Relaxed structures from a DFT study of gaseous ZnCl(OMe); name: chloro(methoxo)zinc

They can include metastable forms and fragments. An ion may have rearranged or come apart. Learned potentials proposed many of the starting structures.

The cation of ZnCl(OMe) (1 C, 1 Cl, 3 H, 1 O and 1 Zn atoms, charge +1, doublet), relaxed in ωB97X-D3(BJ):
7
pbc="F F F"
Zn 0.879 -1.206 -1.109
Cl 1.798 -2.917 -1.737
C -0.541 0.782 0.637
O 0.019 0.399 -0.542
H -0.512 0.048 1.441
H -0.073 1.756 0.91
H -1.57 1.138 0.4

The anion of ZnCl(OMe) (1 C, 1 Cl, 3 H, 1 O and 1 Zn atoms, charge -1, doublet), relaxed in ωB97X-D3(BJ):
7
pbc="F F F"
Zn 0.705 -0.512 -1.861
Cl -0.692 1.203 -2.505
C -0.022 -0.118 0.885
O 0.736 -0.876 -0.003
H -0.668 -0.763 1.51
H 0.62 0.452 1.583
H -0.681 0.614 0.391
